Relaxed structures: InAs0.25P0.75/In0.25Al0.75As on InP(001)

Each layer is strained to the substrate's lattice, and an alloy is one quasirandom cell.

A superlattice of the two layers (Al17As30In31P18), relaxed in r2SCAN:
96
Lattice="8.3226 0 0 0 8.3226 0 0 0 34.8996" pbc="T T T"
In 8.247 0.003 0.755
In 4.193 4.17 0.833
In 8.289 4.159 0.806
In 4.233 8.315 0.751
As 2.083 8.32 2.232
P 2.077 4.168 2.252
P 6.245 4.167 2.326
P 6.236 8.317 2.309
In 2.12 2.119 3.762
In 6.203 2.078 3.767
In 2.079 6.208 3.784
In 6.242 6.244 3.792
As 0.003 2.083 5.283
P 4.159 2.086 5.282
P 0.003 6.237 5.258
P 4.157 6.237 5.256
In 4.161 4.175 6.75
In 4.156 8.31 6.74
In 0 4.212 6.787
In 0.006 8.27 6.779
P 2.089 4.188 8.241
P 6.234 4.188 8.233
P 2.089 8.295 8.236
P 6.234 8.295 8.229
In 2.078 2.077 9.665
In 6.245 2.082 9.656
In 6.239 6.239 9.744
In 2.083 6.245 9.753
As 4.164 2.079 11.222
As 8.32 2.085 11.235
P 4.164 6.243 11.213
P 8.319 6.236 11.229
In 4.155 4.212 12.727
In 4.195 8.271 12.731
In 8.287 8.277 12.748
In 0.007 4.205 12.77
P 2.107 4.189 14.234
P 6.217 4.184 14.199
P 6.232 8.294 14.248
As 2.089 8.298 14.279
In 2.151 2.141 15.741
In 6.179 2.099 15.655
In 6.218 6.216 15.727
In 2.107 6.182 15.815
As 8.292 2.192 17.177
P 8.289 6.128 17.208
P 4.201 2.09 17.276
P 4.2 6.233 17.303
Al 4.204 0.004 18.533
Al 4.208 4.158 18.547
Al 8.273 4.196 18.576
In 8.275 8.288 18.565
As 2.086 4.165 19.815
As 2.187 0.001 19.899
As 6.231 4.159 20.011
As 6.13 0.008 20.08
In 2.095 2.105 21.419
Al 6.223 2.096 21.43
In 2.105 6.222 21.422
Al 6.217 6.232 21.399
As 8.209 6.244 22.846
As 4.256 2.089 22.915
As 8.226 2.081 22.884
As 4.278 6.234 22.891
Al 4.204 4.175 24.23
Al 8.273 4.179 24.217
Al 4.207 8.308 24.236
Al 8.276 8.307 24.223
As 2.085 4.259 25.493
As 2.078 8.226 25.518
As 6.231 4.162 25.629
As 6.245 0 25.653
In 2.102 2.093 26.985
Al 6.229 2.095 26.992
Al 2.098 6.228 26.975
Al 6.23 6.228 26.99
As 8.316 6.146 28.304
As 8.217 2.175 28.394
As 4.175 6.243 28.386
As 4.276 2.077 28.477
Al 4.206 4.179 29.788
Al 8.276 4.181 29.787
Al 4.215 8.303 29.801
In 8.266 8.3 29.804
As 2.079 4.16 31.043
As 2.18 0.003 31.142
As 6.24 4.182 31.236
As 6.137 8.308 31.352
In 2.097 2.108 32.664
Al 6.224 2.113 32.653
In 2.093 6.216 32.656
Al 6.228 6.213 32.673
As 4.269 2.115 34.125
As 8.216 2.097 34.086
As 4.261 6.208 34.117
As 8.223 6.226 34.096
